Relaxed crystal structures

MgMoN2 (P63/mmc), relaxed in r2SCAN:
{"group": "P6_3/mmc", "cell": {"a": 2.956, "c": 10.577}, "sites": [["Mo", "2a", 0, 0, 0], ["Mg", "2c", "1/3", "2/3", 0.25], ["N", "4f", "1/3", "2/3", 0.62]]}
